Relaxed point defects in BaLa2ZnO5 (I4/mcm)

Each is one defect in a periodic cell, named by the atoms that it adds and removes. Nearby atoms may have rearranged, and its site needn't be the most stable one. Unless it was free, the lattice is the bulk crystal's, which may come from another functional.

O in place of one Zn atom (Ba8La16O41Zn7, charge -1, atomic moments summing to 0.9 μB), loosely relaxed in r2SCAN:
72
Lattice="-6.9045 -6.9045 0 6.9045 -6.9045 0 0 0 11.5894" pbc="T T T"
La -1.198 -4.666 0.018
La 1.21 -2.261 0.019
O 1.001 -11.365 1.309
O -4.438 -7.916 1.527
O 2.479 -7.908 1.532
O -2.441 -5.93 1.525
O 4.453 -5.941 1.532
O -0.998 -2.457 1.525
O 1.001 -4.459 1.572
O -1.461 -9.867 1.737
O -0.509 -8.903 1.72
Ba -0.009 -13.602 2.914
Ba 3.237 -10.35 2.903
Zn -3.449 -6.913 2.885
Zn 3.474 -6.931 2.906
Zn -0.05 -3.412 2.905
Ba 0.089 -6.77 3.003
Ba 3.302 -3.548 3.002
O -4.481 -5.877 4.206
O -2.475 -7.891 4.256
O 4.46 -7.921 4.255
O 2.458 -5.916 4.266
O -1.013 -4.442 4.26
O 0.983 -2.451 4.261
O -1.016 -11.417 4.443
O 1.056 -9.348 4.446
La -1.167 -9.201 5.657
La 1.165 -11.531 5.764
La -4.658 -8.105 5.793
La 2.257 -8.109 5.833
O -0.002 -6.863 5.809
La -2.25 -5.714 5.794
La 4.66 -5.718 5.835
O -3.421 -3.484 5.823
O 3.402 -3.457 5.811
La -1.2 -2.255 5.766
O 0.026 -0.038 5.821
La 1.197 -4.658 5.862
O -2.408 -7.954 7.334
O -4.42 -5.94 7.305
O -1.024 -11.378 7.407
O 1.015 -9.338 7.406
O 4.489 -7.946 7.379
O 2.424 -5.881 7.412
O -0.986 -4.477 7.36
O 1.023 -2.473 7.36
Ba -3.411 -10.368 8.684
Zn 0.009 -10.37 8.702
Ba -6.879 -6.928 8.662
Zn -3.425 -6.937 8.661
Ba 0.005 -6.95 8.677
Zn 3.471 -6.925 8.694
Ba -3.433 -3.482 8.671
Zn 0.019 -3.475 8.708
O 1.064 -11.425 9.958
O -4.397 -7.955 10.033
O 2.474 -7.917 10.045
O -2.406 -5.965 10.032
O 4.457 -5.928 10.047
O -0.982 -2.48 10.047
O -0.953 -9.407 10.149
O 1.018 -4.465 10.074
La -1.138 -11.646 11.564
O -3.447 -10.351 11.579
La 1.29 -9.23 11.564
La -2.267 -8.092 11.553
La 4.674 -8.132 11.581
O -0.002 -6.907 11.569
La -4.634 -5.727 11.567
La 2.264 -5.723 11.588
O -3.403 -3.47 11.56
O 0.01 -0.052 11.557

O in place of one Zn atom (Ba8La16O41Zn7, charge +1, atomic moments summing to 0.9 μB), loosely relaxed in r2SCAN:
72
Lattice="-6.9045 -6.9045 0 6.9045 -6.9045 0 0 0 11.5894" pbc="T T T"
O 0.027 -13.749 0.039
O 3.412 -10.395 0.025
O -3.413 -10.318 0.037
La 4.661 -8.106 0.016
O -0.034 -6.946 0.019
La 2.242 -5.688 0.013
La -1.213 -4.661 0.031
La 1.198 -2.247 0.031
O 0.94 -11.094 1.535
O -0.766 -9.431 1.528
O -4.455 -7.894 1.525
O 2.449 -7.907 1.533
O -2.463 -5.928 1.515
O 4.421 -5.921 1.509
O 1 -4.449 1.542
O -0.999 -2.444 1.541
O -0.319 -10.683 2.155
Ba 3.38 -10.308 2.928
Ba 0.038 -6.978 2.926
Zn -3.457 -6.904 2.886
Zn 3.446 -6.903 2.894
Ba 6.865 -6.871 2.93
Zn -0.01 -3.456 2.898
Ba 3.472 -3.486 2.933
O -2.454 -7.931 4.214
O 4.46 -7.902 4.237
O -4.469 -5.886 4.213
O 2.438 -5.902 4.238
O 1.005 -2.451 4.239
O -1.012 -4.445 4.25
O 0.956 -9.37 4.44
O -0.975 -11.362 4.47
La 1.19 -11.542 5.773
O 3.464 -10.334 5.805
La -1.19 -9.161 5.771
La -4.659 -8.107 5.783
La 2.248 -8.108 5.83
O -0.008 -6.881 5.804
La -2.252 -5.698 5.779
La 1.19 -4.648 5.776
O 3.433 -3.471 5.803
La -1.2 -2.253 5.775
O 0.001 -0.021 5.801
La 4.633 -5.71 5.851
O -2.461 -7.91 7.334
O 4.469 -7.888 7.332
O -4.451 -5.896 7.333
O 2.444 -5.899 7.334
O 1.003 -2.447 7.347
O -1.019 -11.38 7.396
O 1.013 -9.329 7.397
O -1.012 -4.453 7.352
Zn -0.006 -10.354 8.691
Zn -3.454 -6.9 8.665
Ba -0.015 -6.881 8.657
Zn 3.461 -6.89 8.675
Ba -3.434 -3.459 8.654
Zn -0.003 -3.447 8.7
Ba 3.432 -3.438 8.66
Ba 0.009 -0.01 8.657
O 1.005 -11.358 10.045
O -1.017 -9.35 10.045
O 2.489 -7.877 10.021
O 4.442 -5.896 10.025
O -4.433 -7.872 10.077
O -2.477 -5.927 10.069
O 1.001 -4.446 10.06
O -1.002 -2.438 10.058
La -1.238 -11.586 11.503
La 1.247 -9.102 11.476
La -2.275 -8.092 11.522
La -4.648 -5.72 11.521

Ba in place of one O atom (Ba9La16O39Zn8, charge +2), loosely relaxed in r2SCAN:
72
Lattice="-6.9045 -6.9045 0 6.9045 -6.9045 0 0 0 11.5894" pbc="T T T"
La -2.243 -8.13 0.042
La -4.679 -5.699 0.04
O 3.447 -10.342 0.054
O 0.017 -6.911 0.051
O 2.565 -7.791 1.544
O 1.047 -4.385 1.544
O -0.927 -2.411 1.541
O 0.849 -11.469 1.59
O -1.105 -9.501 1.595
O -4.441 -7.896 1.552
O -2.424 -5.881 1.583
O 4.664 -5.689 1.718
Zn -0.956 -11.311 2.475
Ba -0.065 -6.455 2.814
Ba -2.993 -3.518 2.813
Zn -3.441 -6.89 2.932
Zn 3.517 -6.841 2.948
Zn 0.107 -3.349 2.893
Ba 3.293 -3.297 2.957
Ba 0.155 -0.159 2.952
Ba 0.933 -9.439 3.297
O 4.614 -7.808 4.245
O 2.548 -5.751 4.249
O -0.935 -4.393 4.221
O -2.48 -7.901 4.304
O -4.453 -5.922 4.298
O 1.045 -2.405 4.281
O -0.86 -11.218 4.373
O 3.327 -10.283 5.54
O 0.07 -7.033 5.542
La 2.267 -8.092 5.833
La -2.258 -5.708 5.779
La 4.644 -5.71 5.811
La 1.245 -4.634 5.819
La -1.185 -2.209 5.819
La 1.195 -11.596 5.927
O -3.468 -10.336 5.871
La -1.242 -9.16 5.922
La -4.625 -8.077 5.872
O -6.877 -6.921 5.874
O 4.421 -7.94 7.342
O 2.414 -5.938 7.342
O -1.022 -4.477 7.293
O -1.014 -11.371 7.409
O -2.395 -7.818 7.381
O -4.368 -5.857 7.376
O 0.992 -2.463 7.367
O 1.064 -9.299 7.469
Zn 0.025 -10.331 8.701
Ba 3.426 -10.336 8.718
Zn -3.418 -6.871 8.739
Ba 0.021 -6.932 8.719
Zn 3.423 -6.933 8.682
Zn -0.034 -3.488 8.669
Ba 3.416 -3.433 8.686
Ba 0.02 -0.039 8.689
O -4.433 -7.886 10.048
O 4.411 -5.945 10.042
O 0.967 -4.483 10.033
O -1.035 -2.489 10.031
O 1.022 -11.35 10.052
O -0.992 -9.338 10.053
O 2.468 -7.894 10.08
O -2.443 -5.892 10.09
La -1.175 -11.534 11.315
La -1.191 -4.648 11.484
O 3.433 -3.458 11.507
La 1.217 -2.238 11.527
O -0.007 -0.023 11.506
La 1.234 -9.123 11.579
La 4.699 -8.083 11.571
La 2.273 -5.663 11.571

Ba in place of one O atom (Ba9La16O39Zn8, charge +4), loosely relaxed in r2SCAN:
72
Lattice="-6.9045 -6.9045 0 6.9045 -6.9045 0 0 0 11.5894" pbc="T T T"
O 3.449 -10.333 0.028
La -2.233 -8.127 0.04
La 4.713 -8.095 -0.001
O 0.026 -6.91 0.036
La -4.676 -5.691 0.039
O 0.873 -11.424 1.641
O -1.07 -9.491 1.636
O -4.434 -7.89 1.557
O 2.48 -7.884 1.636
O -2.418 -5.874 1.581
O 1.044 -4.389 1.554
O -0.935 -2.412 1.553
O 4.652 -5.704 1.74
Zn -0.978 -11.34 2.487
Ba -0.1 -6.451 2.824
Ba -2.998 -3.557 2.819
Zn -3.435 -6.89 2.931
Zn 3.516 -6.843 2.944
Zn 0.096 -3.357 2.896
Ba 3.274 -3.277 2.932
Ba 0.178 -0.181 2.929
Ba 0.913 -9.434 3.217
O -0.945 -4.396 4.242
O -2.466 -7.889 4.307
O 4.551 -7.825 4.276
O -4.431 -5.922 4.309
O 2.525 -5.817 4.278
O 1.038 -2.416 4.283
O -0.761 -11.121 4.375
O 3.219 -10.224 5.514
O 0.121 -7.128 5.528
O -3.457 -10.339 5.846
O -6.882 -6.911 5.848
La -2.261 -5.715 5.774
La 4.695 -5.662 5.784
La 1.25 -4.627 5.805
La -1.176 -2.203 5.803
La -4.638 -8.091 5.868
La 1.226 -11.661 5.954
La -1.304 -9.133 5.951
La 2.352 -8.002 5.992
O 0.963 -9.39 7.23
O 4.433 -7.919 7.348
O 2.438 -5.922 7.35
O -1.029 -4.481 7.293
O -1.039 -11.4 7.416
O -2.421 -7.821 7.385
O -4.359 -5.867 7.385
O 0.99 -2.467 7.357
Zn 0.022 -10.336 8.657
Ba -0.023 -6.873 8.747
Zn 3.461 -6.896 8.701
Ba -3.416 -3.476 8.739
Zn -0.028 -3.482 8.668
Ba 3.391 -3.438 8.702
Ba 0.014 -0.063 8.702
Zn -3.428 -6.881 8.755
O 1.037 -11.306 10.035
O -0.947 -9.32 10.035
O 2.44 -7.918 9.999
O 0.976 -4.477 10.036
O -1.023 -2.477 10.036
O -4.427 -7.877 10.073
O 4.396 -5.962 10.094
O -2.429 -5.888 10.079
La -1.176 -11.53 11.312
La 1.246 -9.111 11.448
O 6.899 -6.898 11.523
La -1.184 -4.638 11.493
O 3.457 -3.458 11.52
La 1.222 -2.232 11.534
La 2.261 -5.652 11.586

Ba in place of one O atom (Ba9La16O39Zn8, charge -2, atomic moments summing to 1.2 μB), loosely relaxed in r2SCAN:
72
Lattice="-6.9045 -6.9045 0 6.9045 -6.9045 0 0 0 11.5894" pbc="T T T"
O -0.021 -13.782 0.01
La 1.11 -9.127 0.056
La 4.624 -8.174 0.129
La -4.713 -5.679 0.051
O -3.365 -3.522 0.065
O -1.446 -9.632 1.314
O -2.525 -6.251 1.299
O 0.924 -11.253 1.485
O 2.369 -7.651 1.491
O 4.453 -5.867 1.532
O 1.117 -4.415 1.525
O -0.825 -2.418 1.548
O -4.568 -7.998 1.581
Ba -2.495 -4.231 2.692
Ba -0.003 -13.677 2.91
Zn -0.43 -9.952 2.939
Zn -3.482 -7.074 2.916
Ba 0.037 -6.652 2.949
Zn 3.434 -6.724 2.926
Ba 3.397 -3.459 2.912
Zn 0.276 -3.325 2.897
Ba 2.224 -9.468 3.374
O -1.076 -11.392 4.238
O -4.524 -5.939 4.199
O -2.614 -8.041 4.348
O 4.43 -7.767 4.267
O 2.463 -5.718 4.296
O 1.092 -2.303 4.272
O -0.684 -4.312 4.437
O 3.447 -10.349 5.716
La 1.167 -11.574 5.825
La -1.205 -9.17 5.809
La -4.629 -8.034 5.838
O -0.038 -6.884 5.849
O 6.867 -6.875 5.834
La -2.229 -5.7 5.807
La 4.623 -5.689 5.812
La -1.222 -2.189 5.767
La 1.222 -4.54 5.903
O 3.447 -3.468 5.919
La 2.196 -7.956 5.965
O -4.486 -5.849 7.348
O -1.049 -4.37 7.335
O -0.979 -11.369 7.369
O -2.463 -7.876 7.36
O 4.452 -7.93 7.392
O 0.996 -2.405 7.391
O 1.049 -9.317 7.451
O 2.377 -5.933 7.456
Zn 0.027 -10.371 8.704
Ba 3.429 -10.349 8.706
Zn 3.431 -6.975 8.748
Zn -3.508 -6.878 8.669
Ba -0.057 -6.941 8.683
Ba 6.852 -6.908 8.715
Ba 3.448 -3.468 8.673
Zn -0.052 -3.407 8.689
O -2.441 -5.874 9.929
O 1.033 -11.354 10.045
O -1.002 -9.359 9.993
O -4.528 -7.844 10.012
O 4.426 -5.942 10.035
O 0.876 -4.533 9.989
O 2.462 -7.996 10.102
O -1.024 -2.426 10.073
La -1.152 -4.764 11.416
O 3.294 -3.485 11.361
La -2.386 -8.172 11.468
O -0.037 -6.949 11.543
La 2.281 -5.696 11.527
La -1.215 -11.573 11.553
La 1.149 -2.265 11.559

Ba in place of one O atom (Ba9La16O39Zn8, charge -4, atomic moments summing to 1 μB), loosely relaxed in r2SCAN:
72
Lattice="-6.9045 -6.9045 0 6.9045 -6.9045 0 0 0 11.5894" pbc="T T T"
La 4.653 -8.059 0.002
O -0.015 -6.849 0.007
La -2.197 -8.135 0.133
O 0.977 -11.584 1.232
O -0.882 -9.545 1.162
O 2.473 -7.819 1.271
O -4.725 -7.692 1.341
O -2.567 -5.763 1.259
O 4.543 -5.926 1.413
O 1.043 -4.315 1.442
O -0.992 -2.422 1.517
Ba -0.038 -13.707 2.823
Zn -3.584 -6.867 2.761
Ba 0.253 -6.503 2.804
Ba 3.554 -3.859 2.825
Ba -3.077 -3.665 2.838
Zn 0.13 -3.297 2.83
Ba 0.591 -9.963 3.085
Zn 3.008 -7.606 3.248
Zn -1.98 -8.242 3.556
O -4.618 -5.69 4.062
O -0.86 -4.366 4.177
O 4.745 -7.776 4.265
O 2.567 -5.819 4.314
O 1.004 -2.425 4.256
O -0.825 -11.513 4.475
O -2.566 -7.695 5.368
O 3.486 -10.301 5.699
La -4.668 -8.154 5.77
La 4.656 -5.776 5.798
La -2.164 -5.596 5.75
La -1.133 -2.226 5.774
La 1.203 -11.679 5.939
O -6.825 -6.968 5.939
O 0.166 -6.862 5.912
La 1.285 -4.653 5.857
O 3.477 -3.514 5.898
La 2.251 -8.117 5.98
La -1.178 -9.286 6.097
O -4.225 -5.987 7.265
O -0.963 -4.417 7.339
O 1.095 -9.465 7.447
O 4.522 -7.957 7.385
O 2.512 -5.879 7.377
O 1.06 -2.497 7.387
O -0.998 -11.524 7.477
O -2.147 -8.217 7.9
Zn -0.011 -10.408 8.722
Zn -3.339 -6.976 8.684
Ba 0.015 -6.922 8.735
Zn 3.495 -6.915 8.672
Ba -3.381 -3.472 8.662
Zn 0.037 -3.475 8.691
Ba 0.023 -0.076 8.69
Ba -3.421 -10.376 8.753
O 1.129 -11.461 9.854
O 2.402 -7.899 9.917
O -2.374 -5.792 9.903
O -4.479 -7.903 9.964
O 4.376 -5.883 10.026
O 1.034 -4.494 10.005
O -1.015 -2.489 9.989
O -0.873 -9.388 10.092
La 1.255 -9.208 11.429
O 6.804 -6.99 11.374
La -4.57 -5.767 11.423
La -1.095 -11.597 11.517
O 3.479 -10.275 11.485
La -1.167 -4.626 11.47
La 1.197 -2.228 11.529
O -3.467 -10.304 11.58
La 2.326 -5.703 11.557

Ba in place of one O atom (Ba9La16O39Zn8, charge +3, atomic moments summing to 0.6 μB), relaxed in r2SCAN:
72
Lattice="-6.9045 -6.9045 0 6.9045 -6.9045 0 0 0 11.5894" pbc="T T T"
O 3.441 -10.339 0.05
La -2.243 -8.132 0.041
O 0.019 -6.916 0.046
La -4.678 -5.697 0.038
O -0.933 -2.414 1.548
O 0.851 -11.464 1.611
O -1.102 -9.502 1.615
O -4.441 -7.894 1.556
O 2.518 -7.837 1.603
O -2.421 -5.879 1.582
O 1.042 -4.39 1.55
O 4.651 -5.705 1.707
Zn -0.981 -11.336 2.463
Ba -0.095 -6.454 2.82
Ba -2.994 -3.55 2.817
Zn -3.441 -6.892 2.932
Zn 3.526 -6.831 2.939
Zn 0.102 -3.353 2.895
Ba 3.284 -3.288 2.947
Ba 0.164 -0.169 2.947
Ba 0.927 -9.44 3.222
O -0.939 -4.394 4.232
O -2.468 -7.893 4.302
O 4.563 -7.827 4.259
O -4.44 -5.912 4.298
O 2.53 -5.799 4.263
O 1.042 -2.411 4.283
O -0.831 -11.188 4.351
O 3.307 -10.264 5.556
O 0.09 -7.053 5.555
La -2.255 -5.709 5.787
La 4.676 -5.681 5.797
La 1.243 -4.635 5.815
La -1.183 -2.208 5.814
La 1.214 -11.612 5.926
O -3.457 -10.339 5.856
La -1.255 -9.141 5.924
La -4.632 -8.081 5.87
La 2.301 -8.055 5.927
O -6.883 -6.91 5.855
O 4.424 -7.929 7.345
O 2.427 -5.935 7.345
O -1.019 -4.473 7.296
O -1.007 -11.365 7.396
O 1.051 -9.309 7.417
O -2.406 -7.825 7.379
O -4.37 -5.86 7.375
O 0.995 -2.461 7.364
Zn 0.028 -10.329 8.686
Zn -3.425 -6.877 8.741
Ba -0.001 -6.902 8.724
Zn 3.438 -6.919 8.694
Ba -3.447 -3.454 8.73
Zn -0.027 -3.481 8.672
Ba 3.408 -3.433 8.692
Ba 0.02 -0.047 8.688
O 1.028 -11.332 10.048
O -0.971 -9.33 10.05
O 0.969 -4.484 10.036
O -1.032 -2.484 10.035
O -4.431 -7.882 10.058
O 2.463 -7.896 10.064
O -2.439 -5.893 10.083
O 4.41 -5.948 10.055
La -1.176 -11.533 11.303
La 1.242 -9.118 11.508
La -1.191 -4.643 11.483
O 3.441 -3.459 11.51
La 1.218 -2.239 11.529
O -0.007 -0.015 11.509
La 4.705 -8.089 11.585
La 2.27 -5.653 11.584

Ba in place of one O atom (Ba9La16O39Zn8, charge +1, atomic moments summing to 0.6 μB), relaxed in r2SCAN:
72
Lattice="-6.9045 -6.9045 0 6.9045 -6.9045 0 0 0 11.5894" pbc="T T T"
La -2.253 -8.136 0.037
La -4.685 -5.708 0.031
O 3.449 -10.354 0.053
O 0.012 -6.916 0.062
O -1.128 -9.533 1.544
O 2.584 -7.797 1.513
O 1.065 -4.373 1.535
O -0.913 -2.385 1.534
O 0.849 -11.486 1.565
O -4.46 -7.914 1.559
O -2.456 -5.917 1.554
O 4.665 -5.697 1.725
Zn -0.933 -11.302 2.462
Ba -0.113 -6.47 2.843
Ba -3.023 -3.564 2.815
Zn -3.46 -6.903 2.93
Zn 0.088 -3.364 2.89
Ba 0.146 -0.162 2.95
Zn 3.495 -6.863 2.959
Ba 3.296 -3.309 2.951
Ba 0.932 -9.409 3.317
O -2.502 -7.888 4.316
O 4.625 -7.796 4.26
O -4.447 -5.935 4.311
O 2.561 -5.734 4.262
O -0.935 -4.382 4.262
O 1.042 -2.412 4.278
O -0.863 -11.225 4.364
O 3.36 -10.283 5.589
O 0.072 -6.993 5.591
La 2.276 -8.082 5.845
La -2.255 -5.705 5.794
La 4.654 -5.704 5.808
La 1.243 -4.629 5.821
La -1.182 -2.213 5.817
La 1.209 -11.574 5.896
O -3.459 -10.328 5.862
La -1.217 -9.144 5.884
La -4.618 -8.066 5.868
O -6.873 -6.917 5.866
O -1.019 -4.47 7.314
O -1.005 -11.366 7.403
O 4.439 -7.93 7.355
O -2.401 -7.828 7.373
O -4.381 -5.854 7.379
O 2.43 -5.919 7.352
O 1 -2.459 7.376
O 1.084 -9.281 7.477
Zn 0.032 -10.322 8.688
Ba 3.431 -10.338 8.719
Zn -3.417 -6.872 8.731
Ba 0.015 -6.929 8.714
Zn 3.422 -6.935 8.688
Zn -0.029 -3.484 8.68
Ba 3.419 -3.433 8.675
Ba 0.018 -0.038 8.674
O 1.024 -11.344 10.042
O -0.992 -9.33 10.038
O 4.411 -5.945 10.039
O 0.959 -4.495 10.04
O -1.037 -2.495 10.041
O -4.428 -7.881 10.051
O 2.46 -7.897 10.079
O -2.428 -5.89 10.073
La -1.176 -11.527 11.309
La -1.195 -4.65 11.506
O 3.428 -3.464 11.484
La 1.207 -2.252 11.527
O -0.008 -0.02 11.486
La 1.234 -9.128 11.586
La 4.693 -8.078 11.582
La 2.277 -5.669 11.583

Ba in place of one O atom (Ba9La16O39Zn8, charge -1, atomic moments summing to 0.6 μB), loosely relaxed in r2SCAN:
72
Lattice="-6.9045 -6.9045 0 6.9045 -6.9045 0 0 0 11.5894" pbc="T T T"
O 6.884 -6.884 0.007
La -4.722 -5.693 0.038
La 1.117 -9.131 0.068
La 4.625 -8.167 0.117
O -3.361 -3.516 0.085
O -1.451 -9.646 1.307
O -2.531 -6.276 1.362
O 0.946 -11.259 1.493
O 2.351 -7.636 1.521
O 4.464 -5.865 1.529
O 1.092 -4.424 1.521
O -4.596 -8.029 1.585
O -0.866 -2.42 1.571
Ba -2.547 -4.229 2.664
Ba -0.017 -13.674 2.898
Zn -0.419 -9.961 2.919
Zn -3.548 -7.111 2.904
Ba 0.058 -6.679 2.911
Zn 3.456 -6.718 2.924
Ba 3.393 -3.475 2.889
Zn 0.259 -3.333 2.891
Ba 2.243 -9.442 3.403
O -1.048 -11.383 4.244
O -4.48 -5.939 4.217
O -2.515 -7.865 4.341
O 4.432 -7.755 4.278
O 2.458 -5.734 4.287
O 1.071 -2.332 4.279
O -0.727 -4.383 4.383
O 3.458 -10.347 5.72
La 1.178 -11.571 5.819
La -1.187 -9.138 5.788
La -4.643 -8.051 5.83
O 6.88 -6.883 5.831
La 4.647 -5.668 5.804
La -1.232 -2.186 5.763
O -3.449 -10.331 5.865
O -0.013 -6.851 5.884
La -2.226 -5.687 5.872
La 1.216 -4.558 5.882
La 2.199 -7.948 6.002
O -2.454 -7.847 7.35
O -4.454 -5.849 7.331
O -0.966 -11.357 7.357
O 4.453 -7.93 7.389
O 2.411 -5.907 7.441
O -1.075 -4.385 7.362
O 0.988 -2.427 7.368
O 1.06 -9.305 7.456
Zn 0.029 -10.366 8.703
Ba 3.42 -10.342 8.737
Ba -0.049 -6.953 8.711
Zn 3.436 -6.968 8.747
Zn -3.516 -6.887 8.678
Ba 6.847 -6.913 8.716
Ba 3.453 -3.466 8.665
Zn -0.05 -3.409 8.687
O 1.04 -11.353 10.042
O -1.005 -9.36 9.993
O -4.539 -7.863 10.002
O -2.469 -5.886 9.959
O 4.434 -5.947 10.033
O 0.862 -4.543 9.991
O 2.457 -7.986 10.103
O -1.031 -2.434 10.07
La -1.155 -4.775 11.414
O 3.284 -3.491 11.356
La -1.212 -11.572 11.54
La -2.392 -8.18 11.471
La 2.282 -5.694 11.523
La 1.135 -2.276 11.549
O -0.048 -6.957 11.557

La in place of one O atom (Ba8La17O39Zn8, charge +1), loosely relaxed in r2SCAN:
72
Lattice="-6.9045 -6.9045 0 6.9045 -6.9045 0 0 0 11.5894" pbc="T T T"
La 4.697 -8.115 0.027
O -0.043 -0.124 0.047
La 1.232 -9.141 0.101
O 0.067 -6.92 0.078
O 0.917 -11.494 1.375
O 4.421 -5.63 1.437
O -1.095 -9.433 1.497
O -4.466 -8.004 1.538
O -2.406 -6.122 1.489
O -1.031 -2.63 1.463
O 2.651 -7.826 1.6
O 1.097 -4.445 1.567
Ba -3.29 -4.046 2.6
Ba -3.399 -10.268 2.849
Zn -3.47 -7.079 2.896
Ba -6.802 -6.826 2.861
Ba -0.152 -6.844 2.851
Zn 3.699 -6.467 2.868
Zn 0.025 -3.451 2.878
Zn 0.142 -10.223 2.969
La 2.49 -8.585 3.891
O 4.785 -7.595 4.061
O -4.448 -6.014 4.217
O -0.991 -4.537 4.198
O -1.012 -11.389 4.252
O -2.403 -7.919 4.265
O 2.374 -6.103 4.289
O 0.906 -2.431 4.28
O 3.277 -10.14 5.367
La 1.161 -11.564 5.74
O 3.374 -3.498 5.667
La -1.268 -2.172 5.722
La -1.301 -9.235 5.831
La -4.698 -8.086 5.798
La -2.238 -5.736 5.832
La 4.626 -5.715 5.787
La 1.172 -4.578 5.774
O -6.861 -6.896 5.911
O -0.099 -6.799 6.09
La 1.976 -7.901 6.561
O -2.565 -7.983 7.339
O -4.334 -5.786 7.265
O -1.206 -4.236 7.256
O 1.003 -2.515 7.31
O -1.176 -11.339 7.371
O 1.019 -9.657 7.425
O 4.416 -7.861 7.351
O 2.412 -5.752 7.501
Zn -0.072 -3.447 8.646
Zn -0.098 -10.477 8.742
Zn -3.512 -6.897 8.654
Ba 6.859 -6.939 8.687
Ba 3.385 -3.434 8.667
Zn 3.515 -6.845 8.782
Ba -3.478 -3.497 8.776
Ba -0.132 -6.895 8.883
O 0.952 -11.527 9.984
O -4.556 -7.86 9.981
O 2.411 -7.925 10.002
O -2.41 -5.961 9.993
O 0.861 -4.5 10.034
O -1.056 -2.464 10.018
O -0.902 -9.316 10.07
O 4.502 -5.937 10.104
O 3.381 -3.404 11.418
La -1.123 -11.503 11.546
La -4.717 -5.805 11.5
La -1.168 -4.693 11.521
O -3.487 -3.533 11.548
La -2.288 -8.17 11.568
La 2.289 -5.659 11.568
La 1.17 -2.29 11.555

La in place of one O atom (Ba8La17O39Zn8, charge +3, atomic moments summing to 1 μB), loosely relaxed in r2SCAN:
72
Lattice="-6.9045 -6.9045 0 6.9045 -6.9045 0 0 0 11.5894" pbc="T T T"
O 3.419 -10.319 0.028
La -2.232 -8.118 0.026
La 4.746 -8.07 0.008
La -4.652 -5.681 0.039
O 0.01 -6.969 0.094
O -1.367 -9.828 1.521
O -2.455 -5.86 1.538
O -4.404 -7.92 1.582
O 4.506 -5.921 1.622
O 1.028 -4.359 1.555
O -0.961 -2.384 1.564
O 0.777 -11.502 1.665
O 2.289 -8.101 1.847
Zn -1.201 -11.634 2.486
La 0.496 -9.462 2.825
Zn -3.316 -6.929 2.92
Ba -3.183 -3.544 2.919
Zn 0.025 -3.352 2.907
Ba -6.64 -7.135 2.963
Zn 3.424 -6.951 2.965
Ba 0.02 -6.419 2.975
Ba 3.222 -3.291 2.982
O -2.139 -7.91 4.126
O -0.843 -11.139 4.27
O 4.491 -7.869 4.299
O -4.309 -6.016 4.337
O 2.51 -5.804 4.269
O -0.976 -4.352 4.264
O 1.033 -2.414 4.294
O 0.038 -13.765 5.786
La 1.281 -11.576 5.821
O -3.413 -10.268 5.807
O 3.472 -10.335 5.788
La -2.203 -5.665 5.848
La 4.705 -5.657 5.792
La -1.183 -2.218 5.826
La -1.209 -9.093 5.909
La -4.619 -8.062 5.903
La 2.317 -8.033 5.892
O 0.081 -6.812 5.858
La 1.254 -4.605 5.875
O 1.04 -9.331 7.3
O 4.475 -7.879 7.341
O 2.539 -5.851 7.334
O -0.996 -11.352 7.371
O -2.436 -7.825 7.367
O -4.419 -5.876 7.386
O -0.987 -4.393 7.361
O 1.042 -2.395 7.419
Zn 0.057 -10.326 8.632
Ba -3.446 -10.31 8.665
Ba -6.856 -6.896 8.657
Zn 3.496 -6.875 8.672
Zn -3.419 -6.845 8.745
Ba -0.011 -6.828 8.701
Ba -3.381 -3.459 8.667
Zn 0.007 -3.421 8.716
O 1.045 -11.304 10.031
O -0.951 -9.331 10.021
O 2.479 -7.84 10.023
O -4.367 -7.828 10.122
O -2.395 -5.856 10.062
O 4.437 -5.945 10.064
O 0.951 -4.498 10.05
O -0.991 -2.437 10.074
La -1.145 -11.525 11.278
La 1.295 -9.093 11.347
O 3.372 -3.487 11.424
O -6.878 -6.893 11.523
La 1.23 -2.223 11.522
La 2.27 -5.607 11.565
La -1.195 -4.634 11.565

La in place of one O atom (Ba8La17O39Zn8, charge +5), relaxed in r2SCAN:
72
Lattice="-6.9045 -6.9045 0 6.9045 -6.9045 0 0 0 11.5894" pbc="T T T"
O -2.497 -5.951 1.495
O 0.946 -4.459 1.518
O -1.006 -2.509 1.517
O 1.12 -11.256 1.557
O -0.902 -9.239 1.558
O -4.486 -7.94 1.552
O 2.664 -7.695 1.601
O 5.085 -5.272 2.013
Zn -0.351 -10.709 2.677
Ba -0.323 -6.732 2.678
Zn 3.878 -6.479 2.687
Ba -3.276 -3.779 2.677
Ba -3.556 -10.211 2.874
Ba -6.758 -7.01 2.869
Zn -3.501 -6.953 2.89
Zn -0.018 -3.471 2.89
La 2.203 -8.158 3.999
O 4.512 -7.787 4.077
O 2.572 -5.849 4.08
O -1.066 -4.522 4.221
O -2.424 -7.835 4.254
O -4.384 -5.874 4.252
O 0.935 -2.515 4.278
O -0.699 -11.057 4.493
O 3.011 -9.868 5.454
O 0.492 -7.351 5.452
La 1.236 -4.705 5.715
La -1.255 -2.217 5.717
La 1.175 -11.689 5.838
La -1.33 -9.182 5.836
La -4.712 -8.166 5.796
La -2.326 -5.773 5.752
La 4.644 -5.71 5.797
O 3.401 -3.46 5.751
O -0.008 -0.053 5.752
La 2.164 -8.198 7.073
O 0.62 -9.738 7.228
O -1.067 -4.527 7.239
O -2.422 -7.83 7.329
O -4.378 -5.875 7.328
O 0.939 -2.514 7.27
O 4.539 -7.859 7.384
O 2.496 -5.82 7.383
O -1.309 -11.67 7.627
Zn -0.055 -3.509 8.602
Zn -3.503 -6.955 8.69
Ba 3.332 -3.432 8.668
Ba 0.02 -0.122 8.672
Zn -0.187 -10.546 8.75
Ba -0.235 -6.84 8.848
Zn 3.653 -6.705 8.769
Ba -3.384 -3.688 8.844
O 2.303 -8.057 9.567
O -4.487 -7.939 10.022
O -2.49 -5.942 10.044
O 0.923 -4.485 9.995
O -1.033 -2.531 9.994
O 0.999 -11.349 10.078
O -0.99 -9.36 10.079
O 4.306 -6.052 10.372
La -1.193 -11.552 11.478
O 3.451 -10.334 11.532
La 1.203 -9.153 11.499
O 0.025 -6.907 11.533
La -1.199 -4.654 11.51
La -2.31 -8.177 11.572
La 4.701 -8.207 11.552
La -4.726 -5.766 11.572
La 2.149 -5.66 11.552
O 3.42 -3.481 11.585
La 1.178 -2.276 11.556
O -0.029 -0.033 11.587
